Relaxed structures: In0.875Al0.125As/In0.875Al0.125P on AlAs0.25Sb0.75(110)

Each layer is strained to the substrate's lattice, and an alloy is one quasirandom cell.

Bulk In0.875Al0.125As, strained in its (110) plane (2 Al, 16 As and 14 In atoms), relaxed in r2SCAN+rVV10:
32
Lattice="8.5419 0 0 0 12.08 0 0 0 8.5219" pbc="T T T"
In 4.287 6.062 1.042
In 8.525 6.068 1.042
As 6.404 10.481 0.965
In 8.518 12.05 1.048
As 2.145 4.531 1.056
As 6.397 4.503 1.065
As 2.134 10.571 1.066
In 4.292 12.054 1.05
As 8.534 1.482 3.195
In 2.159 2.99 3.213
In 6.386 2.984 3.212
As 0 7.581 3.203
As 4.271 7.552 3.195
In 2.152 9.088 3.219
In 6.39 9.091 3.216
As 4.283 1.391 3.298
As 6.407 4.531 5.326
As 2.136 4.559 5.336
In 4.288 6.068 5.348
In 8.526 6.073 5.347
As 2.236 10.661 5.328
Al 4.289 12.05 5.344
In 8.521 12.047 5.342
As 6.305 10.571 5.427
As 4.271 1.418 7.355
In 2.159 2.996 7.44
In 6.385 2.989 7.44
As 8.439 7.671 7.444
In 2.15 9.084 7.436
Al 6.388 9.089 7.438
As 0.001 1.51 7.456
As 4.373 7.644 7.456

A superlattice of the two layers (8 Al, 32 As, 56 In and 32 P atoms), relaxed in r2SCAN:
128
Lattice="8.5419 0 0 0 12.08 0 0 0 33.1784" pbc="T T T"
In 4.292 6.097 1.018
In 8.52 6.106 1.019
As 6.405 10.49 0.962
In 4.293 12.078 1.028
In 8.516 12.078 1.032
As 6.397 4.517 1.062
As 2.144 4.551 1.052
As 2.133 10.585 1.068
As 8.534 1.5 3.19
In 2.158 3.016 3.217
In 6.386 3.007 3.216
As 0 7.599 3.199
As 4.272 7.571 3.188
In 2.152 9.11 3.226
In 6.39 9.115 3.219
As 4.282 1.408 3.287
As 6.406 4.55 5.332
As 2.136 4.579 5.342
In 4.289 6.088 5.344
In 8.525 6.093 5.344
As 2.237 10.681 5.334
Al 4.289 12.071 5.34
In 8.521 12.065 5.339
As 6.304 10.591 5.431
As 4.271 1.436 7.353
In 2.159 3.014 7.444
In 6.385 3.006 7.443
As 8.438 7.69 7.442
In 2.151 9.101 7.438
Al 6.388 9.108 7.44
As 0.001 1.527 7.454
As 4.374 7.663 7.454
As 6.404 10.498 9.491
As 2.145 4.549 9.581
As 6.396 4.52 9.59
In 4.288 6.079 9.561
In 8.523 6.086 9.561
As 2.135 10.588 9.59
In 4.292 12.07 9.57
In 8.518 12.065 9.567
As 8.535 1.5 11.712
In 2.159 3.009 11.739
In 6.386 3.002 11.739
As 0 7.601 11.721
As 4.272 7.572 11.712
In 2.153 9.107 11.746
In 6.39 9.11 11.746
As 4.284 1.408 11.817
As 6.406 4.547 13.856
As 2.137 4.577 13.865
In 4.289 6.093 13.868
In 8.524 6.096 13.865
As 2.237 10.678 13.858
Al 4.289 12.073 13.866
In 8.521 12.068 13.858
As 6.304 10.588 13.962
As 4.272 1.432 15.884
As 0.001 1.521 15.979
In 2.158 3.025 15.983
In 6.386 3.019 15.985
As 4.375 7.657 15.986
As 8.437 7.684 15.971
In 2.15 9.109 15.977
Al 6.388 9.125 15.995
P 2.145 4.54 18.044
In 4.286 6.002 18.05
In 8.525 6.015 18.048
P 6.405 10.495 17.959
P 6.397 4.516 18.055
P 2.133 10.579 18.052
In 4.287 11.993 18.058
In 8.523 11.993 18.05
P 8.534 1.486 20.07
In 2.154 2.946 20.08
In 6.391 2.935 20.078
P 0.003 7.586 20.082
P 4.269 7.557 20.072
In 2.155 9.041 20.084
In 6.388 9.034 20.085
P 4.284 1.397 20.173
P 6.405 4.532 22.08
P 2.138 4.56 22.092
In 4.291 6.024 22.11
In 8.523 6.028 22.108
P 2.244 10.666 22.08
Al 4.284 12.024 22.105
In 8.527 12.007 22.103
P 6.3 10.575 22.177
P 4.273 1.419 24.008
P 0 1.511 24.105
In 6.389 2.945 24.083
In 2.154 2.951 24.085
P 4.379 7.652 24.103
P 8.432 7.68 24.088
In 2.153 9.047 24.077
Al 6.385 9.065 24.08
P 6.406 10.485 26.02
P 2.145 4.539 26.105
P 6.397 4.51 26.116
In 4.29 6.02 26.098
In 8.522 6.034 26.098
P 2.132 10.574 26.118
In 4.287 12.001 26.107
In 8.522 12.005 26.107
P 8.534 1.485 28.142
In 6.39 2.94 28.149
P 4.269 7.555 28.141
P 4.283 1.395 28.237
In 2.154 2.953 28.151
P 0.003 7.584 28.153
In 2.155 9.044 28.158
In 6.389 9.037 28.152
P 6.406 4.534 30.15
P 2.137 4.561 30.164
In 4.29 6.018 30.18
In 8.523 6.024 30.18
P 6.3 10.578 30.241
P 2.244 10.668 30.151
Al 4.284 12.021 30.173
In 8.528 12.003 30.176
P 4.273 1.425 32.066
In 2.155 2.937 32.139
In 6.388 2.931 32.135
P 8.434 7.687 32.148
In 2.154 9.037 32.132
Al 6.385 9.047 32.118
P 0 1.517 32.169
P 4.378 7.659 32.161
